Relaxed point defects in CaCu6O8 (Fm-3m)

Each is one defect in a periodic cell, named by the atoms that it adds and removes. Nearby atoms may have rearranged, and its site needn't be the most stable one. Unless it was free, the lattice is the bulk crystal's, which may come from another functional.

One interstitial Li atom (Ca5Cu30LiO40, net moment 10.9 μB), relaxed in r2SCAN with the lattice free:
76
Lattice="0 0 -9.2032 -9.1734 -4.5584 13.8048 4.5391 13.7704 -27.6095" pbc="T T T"
Cu 0.073 11.479 -29.928
O 3.223 12.438 -28.988
Cu 2.283 11.464 -27.613
O 1.308 10.502 -26.261
O -1.348 10.499 -26.249
O 3.224 12.428 -26.25
Cu 2.272 9.165 -25.325
Cu -0.014 11.471 -25.321
O 3.223 10.499 -24.354
Cu 2.282 11.469 -23.03
O 3.225 10.501 -21.695
Cu -0.008 6.867 -20.724
Cu -2.326 9.08 -20.725
Cu 2.291 9.163 -20.723
O -1.332 7.798 -19.766
O 1.323 7.835 -19.769
O 1.355 10.484 -19.766
O -1.345 10.498 -19.73
Cu -2.312 6.864 -18.414
Ca -0.02 9.172 -18.421
O -3.285 5.924 -17.057
O -1.356 7.845 -17.062
O 1.314 7.833 -17.095
Cu -4.619 6.9 -16.121
Cu -0.027 6.896 -16.123
Cu -2.326 9.166 -16.119
O -1.358 5.929 -15.167
O 1.297 5.966 -15.165
O -3.279 7.844 -15.151
Ca -0.015 4.591 -13.82
Cu -2.32 6.871 -13.831
Ca -4.633 9.188 -13.825
O -1.342 3.262 -12.457
O -1.348 5.931 -12.493
O 1.322 5.919 -12.46
O -3.303 7.798 -12.509
Cu -0.021 2.292 -11.517
Cu -2.307 4.598 -11.521
Cu -4.625 6.879 -11.52
O -5.924 3.282 -10.582
O -3.284 5.924 -10.582
O -1.34 1.342 -10.547
O -3.257 3.265 -10.549
Cu -6.896 2.341 -9.211
Cu -2.317 2.295 -9.225
Ca -4.604 4.603 -9.219
O -1.39 1.307 -7.907
O -5.923 3.281 -7.854
O -3.26 3.263 -7.891
Cu -2.304 -0.016 -6.917
Cu -4.589 2.306 -6.917
Cu -0.108 2.285 -6.92
Cu -2.326 4.601 -6.918
O -3.258 1.326 -5.98
O -1.39 3.28 -5.961
O -5.929 1.362 -5.948
Ca -4.575 0.017 -4.622
Cu -6.888 2.334 -4.628
Cu -2.317 2.3 -4.605
O -3.184 -1.314 -3.306
O -5.905 1.408 -3.306
O -3.259 1.336 -3.242
Cu -2.27 0.009 -2.316
Cu -6.882 0.125 -2.319
Cu -4.584 2.327 -2.316
O -7.863 -1.292 -1.323
Cu -6.874 -2.283 0.091
O -7.86 -1.294 1.361
Cu -6.882 0.04 2.287
O -7.861 -3.266 3.18
O -5.886 -1.299 3.18
O -3.234 -1.349 3.257
Cu -6.874 -2.283 4.478
O -7.862 -3.272 5.91
O -5.885 -1.293 5.91
Li -6.874 -2.283 6.89
